Relaxed structures from a DFT study of these cases:
- the reaction HexSH → C6H13S* + H* (by S-H scission, opening one of the surface's Si-O bonds; HexSH = hexanethiol) on methylated amorphous SiO2 (a model of SiOCH), with 2.8 Si-CH3 and 1.4 OH per nm²
- the reaction OH* + HexSH → C6H13S* + H2O (HexSH = hexanethiol) on methylated amorphous SiO2 (a model of SiOCH), with 2.8 Si-CH3 and 1.4 OH per nm²
- hexanethiol adsorbed on methylated amorphous SiO2 (a model of SiOCH), with 2.8 Si-CH3 and 1.4 OH per nm²

They can include metastable forms and reference structures, such as a clean host or a free molecule. Learned potentials proposed many of the starting structures, and made any amorphous part.

A slab (C10H34O56SSi29), relaxed in r2SCAN+rVV10 with the first 34 atoms held:
130
Lattice="12.0481 0 0 -0.1842 12.0409 0 0 0 32.5" pbc="T T F"
H 6.495 8.504 6
H 1.397 2.37 6.221
H 5.891 4.253 6.189
H 11.44 11.547 6.236
O 0.269 11.59 6.618
O 0.771 2.226 6.933
O 8.161 3.645 7.092
H 10.634 4.226 7.212
Si 6.606 3.958 7.436
Si 6.571 8.685 7.449
Si 0.771 0.764 7.654
O 7.192 10.182 7.744
H 2.94 4.14 7.884
Si 9.444 3.98 8.027
O 5.941 2.668 8.148
O 7.549 7.546 8.092
O 5.076 8.57 8.086
O 2.237 0.405 8.21
O 6.488 5.182 8.481
O 9.145 0.083 8.704
O 11.695 0.874 8.784
O 9.067 5.368 8.81
O 3.884 10.753 8.875
O 9.703 2.679 8.951
Si 7.654 6.183 8.968
Si 7.948 10.878 9
Si 3.326 0.06 9.346
Si 10.2 1.178 9.301
Si 4.285 9.267 9.312
O 8.806 9.659 9.647
O 2.968 8.441 9.835
O 6.863 11.426 10.101
O 5.329 9.28 10.562
O 2.308 11.819 10.685
Si 3.015 4.294 9.33
O 3.013 5.89 9.464
O 4.474 1.163 9.664
Si 5.369 2.515 9.67
O 4.382 3.743 9.992
O 1.801 3.589 10.146
O 7.307 6.464 10.517
Si 2.846 7.021 10.574
O 6.541 2.636 10.805
O 10.324 1.084 10.904
Si 9.199 9.483 11.215
O 1.399 6.785 11.273
O 10.676 10.033 11.485
O 11.731 3.248 11.551
O 4.13 7.029 11.581
Si 1.301 3.311 11.663
O 9.017 7.969 11.722
Si 7.09 11.47 11.715
Si 10.471 2.319 11.942
O 9.048 3.151 11.885
Si 4.969 8.396 11.913
Si 7.579 2.417 12.037
Si 7.672 7.092 11.953
Si 2.005 0.295 12.131
O 7.928 0.852 12.053
O 8.172 10.354 12.099
O 1.977 1.93 12.223
O 0.315 11.837 12.331
O 6.406 7.965 12.517
O 1.695 4.575 12.631
Si 1.158 6.121 12.741
O 5.861 11.275 12.748
Si 11.434 10.609 12.788
O 3.981 9.246 12.864
O 7.985 5.966 13.042
O 0.283 9.359 13.278
O 2.738 11.618 13.259
O 10.772 1.799 13.428
O 11.708 6.108 13.365
O 7.056 2.766 13.533
H 9.225 3.907 13.736
O 1.934 7.182 13.711
Si 3.356 10.274 13.946
O 10.42 11.236 13.9
Si 1.14 8.48 14.336
Si 5.959 11.261 14.415
Si 10.308 0.691 14.524
O 9.175 4.292 14.621
Si 8.512 5.786 14.576
H 7.015 9.119 14.739
H 8.26 10.362 14.722
O 8.748 0.996 14.792
O 6.204 0.744 14.932
Si 7.372 1.87 14.901
H 4.489 4.403 14.909
Si 11.302 6.486 14.937
O 9.718 6.835 14.925
O 2.272 9.496 14.876
O 4.518 10.73 14.948
H 3.814 2.143 14.98
H 2.758 4.533 14.987
C 7.254 10.133 15.063
H 1.428 2.453 15.441
O 0.077 7.85 15.376
H 6.258 5.529 15.507
C 3.632 4.221 15.568
H 4.231 6.835 15.643
H 11.42 4.177 15.798
C 7.158 6.079 15.777
H 6.912 7.143 15.793
O 11.068 0.892 15.921
C 3.531 2.723 15.863
H 2.842 0.068 15.959
H 11.966 0.55 16.093
C 11.793 5.154 16.105
H 0.834 5.114 16.18
H 7.235 10.159 16.155
C 2.124 2.319 16.273
H 2.597 6.795 16.251
C 7.276 2.784 16.486
H 6.432 3.473 16.507
C 3.634 6.582 16.527
H 4.235 2.445 16.653
H 8.19 3.332 16.699
C 3.764 5.09 16.817
H 7.451 5.795 16.789
S 2.019 0.6 16.876
H 1.755 2.921 17.106
H 11.407 5.372 17.104
H 7.118 2.043 17.273
H 4.733 4.891 17.293
H 3.916 8.521 17.459
H 3.01 4.804 17.56
C 4.041 7.464 17.697
H 5.089 7.299 17.963
H 3.439 7.246 18.583

A slab (C10H34O56SSi29), relaxed in r2SCAN+rVV10 with the first 34 atoms held:
130
Lattice="12.0481 0 0 -0.1842 12.0409 0 0 0 32.5" pbc="T T F"
H 6.495 8.504 6
H 1.397 2.37 6.221
H 5.891 4.253 6.189
H 11.44 11.547 6.236
O 0.269 11.59 6.618
O 0.771 2.226 6.933
O 8.161 3.645 7.092
H 10.634 4.226 7.212
Si 6.606 3.958 7.436
Si 6.571 8.685 7.449
Si 0.771 0.764 7.654
O 7.192 10.182 7.744
H 2.94 4.14 7.884
Si 9.444 3.98 8.027
O 5.941 2.668 8.148
O 7.549 7.546 8.092
O 5.076 8.57 8.086
O 2.237 0.405 8.21
O 6.488 5.182 8.481
O 9.145 0.083 8.704
O 11.695 0.874 8.784
O 9.067 5.368 8.81
O 3.884 10.753 8.875
O 9.703 2.679 8.951
Si 7.654 6.183 8.968
Si 7.948 10.878 9
Si 3.326 0.06 9.346
Si 10.2 1.178 9.301
Si 4.285 9.267 9.312
O 8.806 9.659 9.647
O 2.968 8.441 9.835
O 6.863 11.426 10.101
O 5.329 9.28 10.562
O 2.308 11.819 10.685
Si 3.015 4.299 9.33
O 3.006 5.894 9.464
O 4.47 1.166 9.663
Si 5.366 2.517 9.669
O 4.384 3.748 9.989
O 1.805 3.597 10.156
O 7.308 6.466 10.516
Si 2.848 7.022 10.579
O 6.534 2.632 10.808
O 10.326 1.09 10.904
Si 9.203 9.486 11.215
O 1.409 6.782 11.293
O 11.729 3.259 11.541
O 10.676 10.044 11.492
O 4.138 7.026 11.576
Si 1.299 3.316 11.669
O 9.022 7.972 11.72
Si 7.093 11.47 11.713
Si 10.463 2.337 11.927
O 9.036 3.16 11.868
Si 4.97 8.395 11.912
Si 7.575 2.416 12.035
Si 7.677 7.093 11.952
Si 2.009 0.293 12.134
O 7.932 0.851 12.052
O 8.173 10.353 12.098
O 1.974 1.931 12.226
O 0.32 11.839 12.348
O 6.409 7.965 12.516
O 1.687 4.57 12.655
O 5.863 11.27 12.742
Si 1.158 6.121 12.761
Si 11.425 10.62 12.803
O 3.968 9.244 12.851
O 8.001 5.965 13.034
O 0.264 9.366 13.3
O 2.75 11.622 13.263
O 10.754 1.831 13.419
O 11.702 6.118 13.371
O 7.058 2.756 13.535
O 1.931 7.18 13.739
H 9.216 3.894 13.755
Si 3.361 10.271 13.947
O 10.404 11.262 13.901
Si 1.131 8.483 14.35
Si 5.971 11.243 14.406
Si 10.303 0.725 14.517
O 9.162 4.287 14.635
Si 8.498 5.781 14.578
H 7.088 9.125 14.69
H 8.291 10.406 14.731
O 8.736 0.985 14.804
O 6.189 0.728 14.93
Si 7.356 1.857 14.904
H 2.312 2.267 14.871
Si 11.295 6.486 14.948
O 9.706 6.823 14.949
O 2.267 9.503 14.876
O 4.544 10.682 14.94
C 7.287 10.137 15.046
O 0.067 7.852 15.388
H 6.235 5.457 15.451
C 7.097 6.063 15.73
H 6.799 7.113 15.684
H 11.388 4.185 15.822
O 11.105 0.933 15.889
H 11.983 1.372 15.894
H 2.06 11.87 15.915
H 0.854 5.07 16.102
C 11.812 5.15 16.096
H 7.25 10.131 16.138
S 1.941 2.203 16.162
H 3.77 0.653 16.269
C 2.718 0.585 16.539
C 7.22 2.763 16.491
H 6.292 3.333 16.544
H 10.144 9.564 16.572
H 8.061 3.422 16.68
H 0.252 10.911 16.743
H 7.362 5.84 16.764
H 11.502 5.385 17.117
H 7.185 2.007 17.28
C 10.183 9.444 17.657
C 0.265 10.818 17.834
H 10.718 8.512 17.856
C 2.553 0.241 18.011
H 9.159 9.328 18.02
H 0.857 9.921 18.061
H 10.321 11.545 18.106
H 0.501 0.884 18.25
H 2.959 11.376 18.189
C 10.879 10.627 18.315
C 0.928 12.04 18.461
H 3.005 1.032 18.616
H 10.878 10.502 19.405
H 0.921 11.925 19.55

A slab (C10H34O56SSi29), relaxed in r2SCAN+rVV10 with the first 34 atoms held:
130
Lattice="12.0481 0 0 -0.1842 12.0409 0 0 0 32.5" pbc="T T F"
H 6.495 8.504 6
H 1.397 2.37 6.221
H 5.891 4.253 6.189
H 11.44 11.547 6.236
O 0.269 11.59 6.618
O 0.771 2.226 6.933
O 8.161 3.645 7.092
H 10.634 4.226 7.212
Si 6.606 3.958 7.436
Si 6.571 8.685 7.449
Si 0.771 0.764 7.654
O 7.192 10.182 7.744
H 2.94 4.14 7.884
Si 9.444 3.98 8.027
O 5.941 2.668 8.148
O 7.549 7.546 8.092
O 5.076 8.57 8.086
O 2.237 0.405 8.21
O 6.488 5.182 8.481
O 9.145 0.083 8.704
O 11.695 0.874 8.784
O 9.067 5.368 8.81
O 3.884 10.753 8.875
O 9.703 2.679 8.951
Si 7.654 6.183 8.968
Si 7.948 10.878 9
Si 3.326 0.06 9.346
Si 10.2 1.178 9.301
Si 4.285 9.267 9.312
O 8.806 9.659 9.647
O 2.968 8.441 9.835
O 6.863 11.426 10.101
O 5.329 9.28 10.562
O 2.308 11.819 10.685
Si 3.013 4.297 9.331
O 3.011 5.893 9.468
O 4.473 1.164 9.663
Si 5.366 2.516 9.67
O 4.382 3.745 9.989
O 1.801 3.598 10.152
O 7.308 6.465 10.517
Si 2.851 7.023 10.579
O 6.535 2.635 10.809
O 10.325 1.087 10.904
Si 9.206 9.482 11.211
O 1.409 6.792 11.29
O 11.727 3.259 11.543
O 10.687 10.025 11.472
O 4.137 7.031 11.582
Si 1.298 3.312 11.667
O 9.021 7.97 11.72
Si 7.096 11.468 11.714
Si 10.467 2.331 11.932
O 9.041 3.156 11.872
Si 4.97 8.401 11.916
Si 7.577 2.415 12.036
Si 7.675 7.095 11.952
Si 2.008 0.294 12.134
O 7.931 0.85 12.051
O 8.184 10.356 12.095
O 1.969 1.928 12.215
O 0.318 11.829 12.335
O 6.41 7.969 12.517
O 1.685 4.571 12.645
Si 1.158 6.116 12.75
O 5.87 11.262 12.747
Si 11.437 10.602 12.78
O 3.975 9.25 12.862
O 8 5.97 13.039
O 0.281 9.349 13.277
O 2.741 11.619 13.263
O 10.764 1.816 13.419
O 11.697 6.134 13.353
O 7.071 2.756 13.539
H 9.215 3.895 13.739
O 1.935 7.16 13.743
O 10.402 11.224 13.879
Si 3.359 10.281 13.953
Si 1.143 8.474 14.332
Si 5.971 11.243 14.413
Si 10.322 0.69 14.495
O 9.18 4.289 14.621
Si 8.504 5.777 14.578
H 7.048 9.107 14.737
H 8.278 10.363 14.706
O 8.76 0.977 14.791
O 6.217 0.725 14.933
Si 7.383 1.852 14.902
Si 11.301 6.479 14.932
O 2.27 9.491 14.874
O 4.536 10.705 14.949
O 9.713 6.817 14.958
C 7.277 10.124 15.056
H 6.229 5.488 15.439
O 0.066 7.86 15.38
C 7.112 6.054 15.742
H 6.848 7.113 15.743
O 11.223 0.906 15.809
H 3.866 1.69 15.795
H 3.627 3.431 15.818
H 11.448 4.169 15.776
H 1.419 2.234 16.024
H 0.894 5.081 16.046
C 11.851 5.14 16.061
H 7.267 10.153 16.148
H 1.287 11.728 16.28
H 11.311 0.145 16.418
C 3.523 2.521 16.414
C 7.287 2.761 16.49
H 6.419 3.418 16.526
H 8.185 3.337 16.694
H 2.975 11.824 16.72
H 7.372 5.777 16.764
C 2.086 2.337 16.886
H 11.496 9.399 16.914
H 11.55 5.353 17.089
C 1.964 11.838 17.134
H 7.163 2.011 17.276
H 4.205 2.598 17.266
H 1.762 3.238 17.416
H 2.029 9.719 17.487
S 11.071 10.38 17.733
C 1.882 1.137 17.809
C 1.833 10.631 18.058
H 0.852 1.164 18.18
H 2.533 1.237 18.688
C 0.508 10.482 18.793
H 2.613 10.684 18.829
H 0.52 9.596 19.428
H 0.31 11.34 19.437

A slab (C10H34O56SSi29), relaxed in r2SCAN+rVV10 with the first 34 atoms held:
130
Lattice="12.0481 0 0 -0.1842 12.0409 0 0 0 32.5" pbc="T T F"
H 6.495 8.504 6
H 1.397 2.37 6.221
H 5.891 4.253 6.189
H 11.44 11.547 6.236
O 0.269 11.59 6.618
O 0.771 2.226 6.933
O 8.161 3.645 7.092
H 10.634 4.226 7.212
Si 6.606 3.958 7.436
Si 6.571 8.685 7.449
Si 0.771 0.764 7.654
O 7.192 10.182 7.744
H 2.94 4.14 7.884
Si 9.444 3.98 8.027
O 5.941 2.668 8.148
O 7.549 7.546 8.092
O 5.076 8.57 8.086
O 2.237 0.405 8.21
O 6.488 5.182 8.481
O 9.145 0.083 8.704
O 11.695 0.874 8.784
O 9.067 5.368 8.81
O 3.884 10.753 8.875
O 9.703 2.679 8.951
Si 7.654 6.183 8.968
Si 7.948 10.878 9
Si 3.326 0.06 9.346
Si 10.2 1.178 9.301
Si 4.285 9.267 9.312
O 8.806 9.659 9.647
O 2.968 8.441 9.835
O 6.863 11.426 10.101
O 5.329 9.28 10.562
O 2.308 11.819 10.685
Si 3.014 4.298 9.33
O 3.007 5.893 9.465
O 4.472 1.165 9.661
Si 5.365 2.516 9.669
O 4.384 3.748 9.989
O 1.803 3.597 10.151
O 7.308 6.463 10.517
Si 2.849 7.022 10.578
O 6.533 2.629 10.809
O 10.322 1.089 10.904
Si 9.203 9.483 11.213
O 1.406 6.792 11.288
O 11.724 3.263 11.529
O 10.681 10.03 11.484
O 4.136 7.027 11.578
Si 1.295 3.312 11.665
O 9.02 7.97 11.72
Si 7.094 11.469 11.713
Si 10.462 2.34 11.922
O 9.034 3.161 11.864
Si 4.969 8.397 11.914
Si 7.575 2.415 12.035
Si 7.676 7.092 11.952
Si 2.005 0.293 12.134
O 7.931 0.85 12.059
O 8.177 10.353 12.096
O 1.965 1.928 12.214
O 0.314 11.833 12.336
O 6.408 7.963 12.517
O 1.675 4.572 12.645
Si 1.148 6.118 12.748
O 5.864 11.263 12.742
Si 11.427 10.613 12.792
O 3.972 9.244 12.859
O 8.006 5.967 13.038
O 11.687 6.137 13.35
O 0.264 9.36 13.301
O 2.736 11.612 13.263
O 10.757 1.839 13.414
O 7.067 2.759 13.537
O 1.922 7.162 13.742
H 9.213 3.886 13.761
O 10.393 11.25 13.884
Si 3.356 10.273 13.95
Si 1.132 8.473 14.342
Si 5.97 11.242 14.406
Si 10.327 0.72 14.499
O 9.161 4.284 14.64
Si 8.495 5.776 14.581
H 7.089 9.119 14.688
H 8.287 10.405 14.736
O 8.768 1.008 14.822
O 6.216 0.723 14.929
Si 7.373 1.86 14.905
Si 11.295 6.474 14.934
O 2.273 9.48 14.875
O 4.538 10.696 14.942
O 9.707 6.811 14.968
C 7.283 10.13 15.048
H 6.218 5.477 15.42
O 0.061 7.851 15.391
H 11.455 4.151 15.741
C 7.089 6.06 15.725
H 6.811 7.116 15.7
O 11.259 0.941 15.792
H 1.919 2.088 15.776
H 3.585 1.59 16.014
H 0.895 5.072 16.027
C 11.852 5.12 16.043
H 7.241 10.121 16.14
H 3.344 4.082 16.23
H 1.255 11.619 16.322
H 11.307 0.186 16.414
C 2.716 2.02 16.525
C 7.217 2.769 16.489
H 6.31 3.375 16.51
H 8.076 3.398 16.704
H 2.949 11.408 16.686
H 7.335 5.807 16.757
C 3.067 3.408 17.044
H 11.438 9.447 17.033
H 11.548 5.314 17.074
C 1.989 11.674 17.133
H 7.126 2.016 17.276
C 2.27 1.068 17.633
H 2.225 3.856 17.578
H 3.908 3.361 17.741
S 10.935 10.472 17.748
H 1.782 9.628 17.755
H 1.309 1.413 18.034
C 1.676 10.626 18.194
H 2.989 1.112 18.462
C 0.312 10.718 18.865
H 2.428 10.691 18.99
H 0.145 11.704 19.304
H 0.232 9.985 19.668

A slab (C10H34O56SSi29), relaxed in r2SCAN+rVV10 with the first 34 atoms held:
130
Lattice="12.0481 0 0 -0.1842 12.0409 0 0 0 32.5" pbc="T T F"
H 6.495 8.504 6
H 1.397 2.37 6.221
H 5.891 4.253 6.189
H 11.44 11.547 6.236
O 0.269 11.59 6.618
O 0.771 2.226 6.933
O 8.161 3.645 7.092
H 10.634 4.226 7.212
Si 6.606 3.958 7.436
Si 6.571 8.685 7.449
Si 0.771 0.764 7.654
O 7.192 10.182 7.744
H 2.94 4.14 7.884
Si 9.444 3.98 8.027
O 5.941 2.668 8.148
O 7.549 7.546 8.092
O 5.076 8.57 8.086
O 2.237 0.405 8.21
O 6.488 5.182 8.481
O 9.145 0.083 8.704
O 11.695 0.874 8.784
O 9.067 5.368 8.81
O 3.884 10.753 8.875
O 9.703 2.679 8.951
Si 7.654 6.183 8.968
Si 7.948 10.878 9
Si 3.326 0.06 9.346
Si 10.2 1.178 9.301
Si 4.285 9.267 9.312
O 8.806 9.659 9.647
O 2.968 8.441 9.835
O 6.863 11.426 10.101
O 5.329 9.28 10.562
O 2.308 11.819 10.685
Si 3.013 4.3 9.331
O 3.013 5.895 9.466
O 4.473 1.163 9.663
Si 5.366 2.515 9.67
O 4.38 3.743 9.99
O 1.796 3.607 10.152
O 7.311 6.465 10.517
Si 2.85 7.023 10.581
O 6.537 2.63 10.808
O 10.327 1.088 10.904
Si 9.205 9.485 11.212
O 1.41 6.788 11.292
O 10.68 10.044 11.475
O 11.727 3.259 11.554
O 4.138 7.03 11.581
Si 1.298 3.322 11.669
O 9.023 7.972 11.72
Si 7.093 11.466 11.714
Si 10.467 2.328 11.937
O 9.041 3.151 11.879
Si 4.971 8.398 11.916
Si 7.575 2.413 12.039
Si 7.679 7.093 11.955
Si 2.011 0.301 12.129
O 7.927 0.847 12.062
O 8.18 10.354 12.098
O 1.971 1.934 12.209
O 0.327 11.832 12.353
O 6.411 7.968 12.516
O 1.69 4.576 12.649
O 5.863 11.255 12.741
Si 1.162 6.124 12.76
Si 11.432 10.607 12.788
O 3.971 9.249 12.858
O 8.004 5.969 13.041
O 0.26 9.344 13.282
O 2.758 11.637 13.255
O 10.763 1.807 13.425
O 11.705 6.127 13.368
O 7.061 2.759 13.537
O 1.936 7.18 13.739
H 9.209 3.897 13.756
Si 3.353 10.285 13.939
O 10.409 11.243 13.892
Si 1.131 8.479 14.345
Si 5.969 11.24 14.405
Si 10.3 0.697 14.513
O 9.154 4.283 14.64
Si 8.496 5.781 14.587
H 7.042 9.105 14.728
H 8.272 10.361 14.724
O 8.752 1.002 14.827
O 6.21 0.723 14.917
Si 7.362 1.866 14.908
Si 11.302 6.484 14.947
O 2.247 9.528 14.861
O 4.53 10.702 14.944
O 9.712 6.813 14.958
H 1.86 1.361 15.085
C 7.266 10.121 15.058
H 2.629 2.911 15.351
H 6.216 5.504 15.44
O 0.066 7.858 15.39
H 11.467 4.163 15.749
C 7.097 6.071 15.739
H 6.83 7.13 15.727
H -0.007 0.814 15.933
O 11.083 0.881 15.913
C 2.21 2.044 15.867
H 0.877 5.11 16.125
C 11.834 5.135 16.077
H 4.113 1.089 16.177
H 7.241 10.14 16.15
H 1.347 2.394 16.44
C 7.204 2.767 16.495
H 6.299 3.375 16.52
H 4.363 9.072 16.614
H 8.064 3.394 16.714
H 2.155 11.442 16.658
C 3.229 1.355 16.763
H 7.346 5.812 16.769
H 11.467 5.316 17.09
H 7.113 2.01 17.278
C 2.679 0.101 17.433
H 3.568 2.055 17.536
S 4.044 8.156 17.543
H 1.929 9.296 17.46
H 4.385 11.156 17.735
H 1.791 0.361 18.026
C 2.622 9.044 18.264
C 3.52 11.46 18.335
H 2.134 8.29 18.884
H 4.078 0.156 19.054
C 2.982 10.26 19.11
H 2.078 10.567 19.653
H 3.712 9.953 19.863

A slab (C10H34O56SSi29), relaxed in r2SCAN+rVV10 with the first 34 atoms held:
130
Lattice="12.0481 0 0 -0.1842 12.0409 0 0 0 32.5" pbc="T T F"
H 6.495 8.504 6
H 1.397 2.37 6.221
H 5.891 4.253 6.189
H 11.44 11.547 6.236
O 0.269 11.59 6.618
O 0.771 2.226 6.933
O 8.161 3.645 7.092
H 10.634 4.226 7.212
Si 6.606 3.958 7.436
Si 6.571 8.685 7.449
Si 0.771 0.764 7.654
O 7.192 10.182 7.744
H 2.94 4.14 7.884
Si 9.444 3.98 8.027
O 5.941 2.668 8.148
O 7.549 7.546 8.092
O 5.076 8.57 8.086
O 2.237 0.405 8.21
O 6.488 5.182 8.481
O 9.145 0.083 8.704
O 11.695 0.874 8.784
O 9.067 5.368 8.81
O 3.884 10.753 8.875
O 9.703 2.679 8.951
Si 7.654 6.183 8.968
Si 7.948 10.878 9
Si 3.326 0.06 9.346
Si 10.2 1.178 9.301
Si 4.285 9.267 9.312
O 8.806 9.659 9.647
O 2.968 8.441 9.835
O 6.863 11.426 10.101
O 5.329 9.28 10.562
O 2.308 11.819 10.685
Si 3.016 4.296 9.331
O 3.008 5.89 9.475
O 4.474 1.164 9.663
Si 5.369 2.515 9.672
O 4.385 3.746 9.991
O 1.803 3.586 10.143
O 7.299 6.467 10.513
Si 2.843 7.024 10.582
O 6.538 2.631 10.813
O 10.325 1.084 10.903
Si 9.2 9.48 11.214
O 1.398 6.791 11.289
O 11.731 3.254 11.542
O 10.679 10.023 11.484
O 4.127 7.036 11.588
Si 1.301 3.312 11.661
O 9.014 7.966 11.719
Si 7.093 11.471 11.715
Si 10.472 2.324 11.932
O 9.048 3.154 11.874
Si 7.668 7.091 11.949
Si 4.968 8.402 11.918
Si 7.583 2.416 12.039
Si 2.003 0.294 12.13
O 7.935 0.85 12.058
O 8.174 10.352 12.098
O 1.972 1.928 12.219
O 0.314 11.833 12.325
O 6.406 7.966 12.518
O 1.698 4.574 12.629
O 5.865 11.279 12.75
Si 1.162 6.118 12.755
Si 11.438 10.603 12.785
O 3.989 9.254 12.877
O 7.982 5.955 13.026
O 0.29 9.357 13.28
O 2.736 11.618 13.257
O 10.771 1.805 13.417
O 11.715 6.096 13.388
O 7.08 2.761 13.543
H 9.246 3.909 13.736
O 1.937 7.178 13.728
O 10.422 11.234 13.894
Si 3.354 10.283 13.956
Si 1.142 8.479 14.345
Si 5.965 11.26 14.415
Si 10.334 0.693 14.516
O 9.195 4.303 14.617
Si 8.508 5.786 14.56
H 7.027 9.113 14.717
H 8.263 10.365 14.731
O 8.781 1.001 14.825
H 4.079 4.34 14.816
O 6.23 0.739 14.942
Si 7.397 1.866 14.912
H 3.071 2.126 14.889
Si 11.285 6.495 14.948
O 9.701 6.853 14.905
O 2.274 9.496 14.885
O 4.518 10.745 14.955
C 7.254 10.124 15.058
H 2.385 4.45 15.202
O 0.069 7.855 15.381
H 6.266 5.44 15.475
C 3.35 4.131 15.609
H 4.193 6.693 15.634
C 7.13 6.049 15.742
H 6.823 7.096 15.717
C 3.305 2.619 15.837
H 11.487 4.18 15.767
O 11.151 0.89 15.886
H -0.003 0.52 15.993
H 4.289 2.248 16.141
C 11.713 5.173 16.156
H 7.225 10.133 16.151
H 3.154 0.04 16.31
H 2.593 6.749 16.324
H 0.721 5.227 16.423
C 7.29 2.778 16.497
H 6.405 3.412 16.544
C 3.629 6.473 16.548
H 1.295 2.621 16.648
H 8.172 3.382 16.689
C 3.684 4.976 16.834
H 7.419 5.814 16.767
C 2.278 2.207 16.883
S 2.045 0.392 16.983
H 11.138 5.311 17.075
H 4.681 4.709 17.209
H 7.201 2.028 17.287
H 4.075 8.391 17.462
H 2.991 4.752 17.653
C 4.144 7.327 17.696
H 2.563 2.554 17.875
H 5.19 7.097 17.915
H 3.569 7.147 18.609

A slab (C4H20O56Si29), relaxed in r2SCAN+rVV10 with the first 34 atoms held:
109
Lattice="12.0481 0 0 -0.1842 12.0409 0 0 0 32.5" pbc="T T F"
H 6.495 8.504 6
H 1.397 2.37 6.221
H 5.891 4.253 6.189
H 11.44 11.547 6.236
O 0.269 11.59 6.618
O 0.771 2.226 6.933
O 8.161 3.645 7.092
H 10.634 4.226 7.212
Si 6.606 3.958 7.436
Si 6.571 8.685 7.449
Si 0.771 0.764 7.654
O 7.192 10.182 7.744
H 2.94 4.14 7.884
Si 9.444 3.98 8.027
O 5.941 2.668 8.148
O 7.549 7.546 8.092
O 5.076 8.57 8.086
O 2.237 0.405 8.21
O 6.488 5.182 8.481
O 9.145 0.083 8.704
O 11.695 0.874 8.784
O 9.067 5.368 8.81
O 3.884 10.753 8.875
O 9.703 2.679 8.951
Si 7.654 6.183 8.968
Si 7.948 10.878 9
Si 3.326 0.06 9.346
Si 10.2 1.178 9.301
Si 4.285 9.267 9.312
O 8.806 9.659 9.647
O 2.968 8.441 9.835
O 6.863 11.426 10.101
O 5.329 9.28 10.562
O 2.308 11.819 10.685
Si 3.013 4.297 9.331
O 3.008 5.892 9.47
O 4.473 1.164 9.663
Si 5.367 2.515 9.67
O 4.382 3.745 9.99
O 1.8 3.596 10.151
O 7.307 6.465 10.516
Si 2.849 7.024 10.582
O 6.538 2.63 10.808
O 10.325 1.085 10.903
Si 9.202 9.482 11.212
O 1.408 6.792 11.293
O 10.681 10.03 11.476
O 11.729 3.255 11.551
O 4.136 7.032 11.582
Si 1.3 3.315 11.668
O 9.018 7.97 11.72
Si 7.092 11.467 11.715
Si 10.468 2.326 11.933
O 9.043 3.152 11.877
Si 4.968 8.402 11.918
Si 7.578 2.414 12.037
Si 7.673 7.093 11.953
Si 2.008 0.295 12.131
O 7.931 0.848 12.062
O 8.18 10.356 12.097
O 1.97 1.929 12.216
O 0.318 11.832 12.336
O 6.408 7.968 12.517
O 1.691 4.575 12.642
O 5.863 11.263 12.743
Si 1.161 6.121 12.756
Si 11.439 10.601 12.78
O 3.972 9.248 12.866
O 7.999 5.965 13.036
O 0.283 9.351 13.278
O 2.735 11.619 13.264
O 10.762 1.801 13.42
O 11.702 6.125 13.361
O 7.068 2.762 13.537
H 9.211 3.893 13.742
O 1.936 7.169 13.745
O 10.423 11.231 13.895
Si 3.354 10.28 13.957
Si 1.136 8.475 14.346
Si 5.962 11.25 14.41
Si 10.307 0.688 14.506
O 9.164 4.28 14.627
Si 8.5 5.774 14.577
H 7.047 9.117 14.723
H 8.273 10.377 14.712
O 8.765 1.012 14.826
O 6.216 0.733 14.924
Si 7.371 1.869 14.908
Si 11.301 6.48 14.94
O 2.259 9.505 14.881
O 4.53 10.711 14.949
O 9.711 6.81 14.951
C 7.27 10.134 15.051
H 6.222 5.497 15.432
O 0.06 7.856 15.38
C 7.103 6.062 15.735
H 6.842 7.122 15.725
H 11.446 4.164 15.759
O 11.117 0.873 15.894
H 11.956 0.424 16.003
H 0.874 5.086 16.103
C 11.831 5.133 16.072
H 7.251 10.155 16.144
C 7.238 2.775 16.495
H 6.352 3.409 16.527
H 8.117 3.375 16.71
H 7.357 5.794 16.761
H 11.485 5.328 17.089
H 7.13 2.02 17.278
